Relaxed structures: Pna21 ZnCl2(010) on I4/mcm SrS2(001)

1 cell of ZnCl2(010) on 1 of SrS2(001), with [100] along [010]; the film is strained by +0.8% and −4.2% in the plane and +3.1% along its normal. The learned potential PET-MAD placed the film on the substrate, for up to three pairs of terminations. DFT then relaxed up to 6 Å on each side of the interface, with the rest of the substrate held and the rest of the film rigid, and the same atoms of each slab alone.

The interface (20 Cl, 20 S, 10 Sr and 10 Zn atoms), relaxed in r2SCAN+rVV10:
60
Lattice="6.1029 0 0 0 6.1029 0 0 0 51.84" pbc="T T F"
S 2.316 0.745 6.705
S 3.786 5.364 6.705
Sr 3.056 3.053 8.329
Sr 0.003 6.098 8.32
S 0.743 2.308 10.175
S 5.358 3.8 10.182
S 3.799 0.743 10.28
S 2.304 5.358 10.281
Sr 0 0 12.149
Sr 3.051 3.051 12.149
S 2.308 0.743 14.058
S 5.359 2.308 14.058
S 0.743 3.795 14.058
S 3.795 5.359 14.058
Sr 0 0 15.967
Sr 3.051 3.051 15.967
S 3.795 0.743 17.876
S 0.743 2.308 17.876
S 5.359 3.795 17.876
S 2.308 5.359 17.876
Sr 0 0 19.785
Sr 3.051 3.051 19.785
S 2.284 0.742 21.693
S 5.385 2.306 21.689
S 0.754 3.822 21.713
S 3.804 5.376 21.679
Sr 3.125 3.007 23.578
Sr 6.008 0.021 23.674
S 2.414 5.367 25.09
Cl 5.815 3.587 25.282
S 3.711 0.842 25.447
Zn 1.101 4.804 26.846
Cl 0.285 0.803 27.418
Cl 1.301 3.926 28.908
Zn 1.415 1.654 29.153
Cl 3.55 0.948 29.262
Cl 4.352 4.021 31.147
Cl 0.518 1.055 31.155
Zn 4.466 1.746 31.179
Cl 3.521 0.973 33.085
Cl 1.309 4.031 33.128
Zn 3.433 4.803 33.064
Cl 0.467 0.969 35.03
Cl 4.359 4.032 34.991
Zn 0.382 4.798 35.055
Zn 1.394 1.743 36.943
Cl 3.53 0.992 36.999
Cl 1.31 4.021 36.967
Cl 0.478 0.99 38.877
Zn 4.445 1.747 38.932
Cl 4.36 4.023 38.914
Cl 3.529 0.956 40.844
Zn 3.403 4.78 40.821
Cl 1.274 4.015 40.942
Cl 0.508 0.938 42.848
Cl 4.325 4.026 42.756
Zn 0.366 4.773 42.903
Zn 2.018 1.819 44.274
Cl 1.268 3.884 44.784
Cl 3.682 0.842 45.106

The strained slab of Pna21 ZnCl2(010) alone (20 Cl and 10 Zn atoms), relaxed in r2SCAN+rVV10:
30
Lattice="6.1029 0 0 0 6.1029 0 0 0 32" pbc="T T F"
Cl 4.23 3.89 6.928
Cl 0.5 0.839 7.251
Zn 5.892 4.876 7.76
Zn 1.423 1.721 9.114
Cl 1.307 3.99 9.164
Cl 3.564 0.962 9.252
Cl 0.51 0.965 11.071
Zn 4.485 1.735 11.175
Cl 4.375 4.011 11.152
Cl 3.53 0.972 13.082
Cl 1.319 4.029 13.124
Zn 3.443 4.801 13.061
Cl 0.477 0.968 15.027
Cl 4.369 4.031 14.987
Zn 0.392 4.796 15.051
Zn 1.403 1.741 16.939
Cl 3.54 0.99 16.996
Cl 1.319 4.019 16.963
Cl 0.488 0.988 18.874
Zn 4.455 1.745 18.929
Cl 4.369 4.021 18.911
Cl 3.539 0.954 20.841
Zn 3.413 4.778 20.818
Cl 1.284 4.013 20.938
Cl 0.518 0.936 22.845
Cl 4.335 4.024 22.753
Zn 0.376 4.772 22.9
Zn 2.027 1.817 24.271
Cl 1.278 3.882 24.78
Cl 3.692 0.84 25.103

The interface (20 Cl, 20 S, 10 Sr and 10 Zn atoms), relaxed in r2SCAN+rVV10:
60
Lattice="6.1029 0 0 0 6.1029 0 0 0 51.84" pbc="T T F"
S 2.316 0.745 6.646
S 3.786 5.364 6.646
Sr 3.056 3.053 8.27
Sr 0.003 6.098 8.262
S 0.743 2.308 10.117
S 5.358 3.8 10.123
S 3.799 0.743 10.222
S 2.304 5.358 10.222
Sr 0 0 12.091
Sr 3.051 3.051 12.091
S 2.308 0.743 13.999
S 5.359 2.308 13.999
S 0.743 3.795 13.999
S 3.795 5.359 13.999
Sr 0 0 15.908
Sr 3.051 3.051 15.908
S 3.795 0.743 17.817
S 0.743 2.308 17.817
S 5.359 3.795 17.817
S 2.308 5.359 17.817
Sr 0 0 19.726
Sr 3.051 3.051 19.726
S 2.303 0.735 21.622
S 5.374 2.316 21.625
S 3.809 5.355 21.637
S 0.751 3.824 21.652
Sr 3.074 2.972 23.542
Sr 6.043 0.083 23.581
S 2.31 5.431 25.08
Cl 0.657 2.648 25.176
S 3.814 0.725 25.403
Zn 1.972 3.962 26.775
Cl 4.284 3.726 27.167
Cl 1.275 3.573 28.866
Cl 5.167 0.578 28.993
Zn 5.203 2.843 29
Cl 4.354 3.629 30.948
Zn 4.246 5.901 30.905
Cl 2.104 0.544 30.972
Cl 5.161 0.556 32.841
Cl 1.269 3.619 32.881
Zn 1.184 5.894 32.905
Cl 2.112 0.568 34.817
Zn 2.196 2.846 34.793
Cl 4.332 3.597 34.85
Cl 1.28 3.598 36.728
Cl 5.162 0.566 36.765
Zn 5.247 2.842 36.782
Cl 2.111 0.558 38.74
Cl 4.323 3.615 38.697
Zn 4.235 5.889 38.677
Cl 5.143 0.539 40.615
Cl 1.395 3.672 40.733
Zn 1.2 5.943 40.694
Cl 2.034 0.637 42.642
Zn 2.385 2.905 42.631
Cl 4.51 3.62 42.691
Zn 5.575 2.409 44.296
Cl 1.367 3.555 44.574
Cl 4.735 0.693 45.166

The strained slab of Pna21 ZnCl2(010) alone (20 Cl and 10 Zn atoms), relaxed in r2SCAN+rVV10:
30
Lattice="6.1029 0 0 0 6.1029 0 0 0 32" pbc="T T F"
Cl 1.666 0.696 6.622
Cl 4.396 3.556 7.221
Zn 2.498 2.414 7.499
Cl 1.435 3.626 9.105
Cl 5.08 0.637 9.152
Zn 5.415 2.908 9.162
Cl 4.423 3.673 11.062
Zn 4.239 5.946 11.096
Cl 2.08 0.544 11.179
Cl 5.15 0.559 13.053
Cl 1.258 3.622 13.093
Zn 1.173 5.896 13.117
Cl 2.1 0.57 15.029
Zn 2.184 2.849 15.005
Cl 4.32 3.599 15.062
Cl 1.269 3.601 16.94
Cl 5.15 0.568 16.977
Zn 5.236 2.845 16.995
Cl 4.311 3.618 18.91
Zn 4.224 5.891 18.889
Cl 2.1 0.56 18.952
Cl 5.131 0.542 20.828
Cl 1.383 3.675 20.945
Zn 1.189 5.946 20.906
Zn 2.374 2.908 22.843
Cl 2.023 0.64 22.854
Cl 4.498 3.622 22.903
Zn 5.564 2.411 24.508
Cl 1.356 3.558 24.786
Cl 4.724 0.696 25.378
